Relaxed structures: Zn2SCl2

In Zn2SCl2, every S atom was replaced by O or Se. Each began in the structure of Zn2SCl2, and the atoms and the lattice relaxed within its symmetry.

Zn2SCl2 (P-3m1), relaxed in PBEsol+D3 (GPAW):
{"group": "P-3m1", "cell": {"a": 3.516, "c": 8.563}, "sites": [["Cl", "2d", "1/3", "2/3", 0.6724], ["S", "1a", 0, 0, 0], ["Zn", "2d", "1/3", "2/3", 0.1689]]}

Zn2SCl2 (P-3m1), relaxed in LDA (CP2K):
{"group": "P-3m1", "cell": {"a": 3.503, "c": 8.522}, "sites": [["Cl", "2d", "1/3", "2/3", 0.6727], ["S", "1a", 0, 0, 0], ["Zn", "2d", "1/3", "2/3", 0.1688]]}

Zn2OCl2 (P-3m1), unstable to distortion according to a learned potential, relaxed in rVV10 (our DFT code):
{"group": "P-3m1", "cell": {"a": 3.368, "c": 8.362}, "sites": [["Cl", "2d", "1/3", "2/3", 0.6828], ["O", "1a", 0, 0, 0], ["Zn", "2d", "1/3", "2/3", 0.143]]}

Zn2OCl2 (P-3m1), unstable to distortion according to a learned potential, relaxed in r2SCAN+D3(BJ) (our DFT code):
{"group": "P-3m1", "cell": {"a": 3.302, "c": 8.319}, "sites": [["Cl", "2d", "1/3", "2/3", 0.6878], ["O", "1a", 0, 0, 0], ["Zn", "2d", "1/3", "2/3", 0.1398]]}

Zn2OCl2 (P-3m1), unstable to distortion according to a learned potential, relaxed in PBEsol+D3 (GPAW):
{"group": "P-3m1", "cell": {"a": 3.289, "c": 8.18}, "sites": [["Cl", "2d", "1/3", "2/3", 0.684], ["O", "1a", 0, 0, 0], ["Zn", "2d", "1/3", "2/3", 0.1417]]}

Zn2OCl2 (P-3m1), unstable to distortion according to a learned potential, relaxed in LDA (CP2K):
{"group": "P-3m1", "cell": {"a": 3.271, "c": 8.146}, "sites": [["Cl", "2d", "1/3", "2/3", 0.6841], ["O", "1a", 0, 0, 0], ["Zn", "2d", "1/3", "2/3", 0.1413]]}

Zn2SeCl2 (P-3m1), relaxed in rVV10 (our DFT code):
{"group": "P-3m1", "cell": {"a": 3.72, "c": 8.818}, "sites": [["Cl", "2d", "1/3", "2/3", 0.6668], ["Se", "1a", 0, 0, 0], ["Zn", "2d", "1/3", "2/3", 0.1804]]}

Zn2SeCl2 (P-3m1), relaxed in r2SCAN+D3(BJ) (our DFT code):
{"group": "P-3m1", "cell": {"a": 3.639, "c": 8.8}, "sites": [["Cl", "2d", "1/3", "2/3", 0.6726], ["Se", "1a", 0, 0, 0], ["Zn", "2d", "1/3", "2/3", 0.1765]]}

Zn2SeCl2 (P-3m1), relaxed in PBEsol+D3 (GPAW):
{"group": "P-3m1", "cell": {"a": 3.603, "c": 8.642}, "sites": [["Cl", "2d", "1/3", "2/3", 0.6683], ["Se", "1a", 0, 0, 0], ["Zn", "2d", "1/3", "2/3", 0.1783]]}

Zn2SeCl2 (P-3m1), relaxed in LDA (CP2K):
{"group": "P-3m1", "cell": {"a": 3.597, "c": 8.6}, "sites": [["Cl", "2d", "1/3", "2/3", 0.6686], ["Se", "1a", 0, 0, 0], ["Zn", "2d", "1/3", "2/3", 0.1787]]}

Zn2SeCl2 (P-3m1), held on the lattice of Zn2SCl2, relaxed in HSE06+D3 (VASP):
{"group": "P-3m1", "cell": {"a": 3.562, "c": 8.816}, "sites": [["Cl", "2d", "1/3", "2/3", 0.6683], ["Se", "1a", 0, 0, 0], ["Zn", "2d", "1/3", "2/3", 0.1786]]}

Zn2SeCl2 (P-3m1), held on the lattice of Zn2SCl2, relaxed in rVV10 (our DFT code):
{"group": "P-3m1", "cell": {"a": 3.619, "c": 8.727}, "sites": [["Cl", "2d", "1/3", "2/3", 0.6595], ["Se", "1a", 0, 0, 0], ["Zn", "2d", "1/3", "2/3", 0.1835]]}

Zn2SeCl2 (P-3m1), held on the lattice of Zn2SCl2, relaxed in r2SCAN+D3(BJ) (our DFT code):
{"group": "P-3m1", "cell": {"a": 3.548, "c": 8.713}, "sites": [["Cl", "2d", "1/3", "2/3", 0.6651], ["Se", "1a", 0, 0, 0], ["Zn", "2d", "1/3", "2/3", 0.1798]]}

Zn2SeCl2 (P-3m1), held on the lattice of Zn2SCl2, relaxed in PBEsol+D3 (GPAW):
{"group": "P-3m1", "cell": {"a": 3.516, "c": 8.563}, "sites": [["Cl", "2d", "1/3", "2/3", 0.6611], ["Se", "1a", 0, 0, 0], ["Zn", "2d", "1/3", "2/3", 0.1815]]}

Zn2SeCl2 (P-3m1), held on the lattice of Zn2SCl2, relaxed in LDA (CP2K):
{"group": "P-3m1", "cell": {"a": 3.503, "c": 8.522}, "sites": [["Cl", "2d", "1/3", "2/3", 0.6607], ["Se", "1a", 0, 0, 0], ["Zn", "2d", "1/3", "2/3", 0.1821]]}
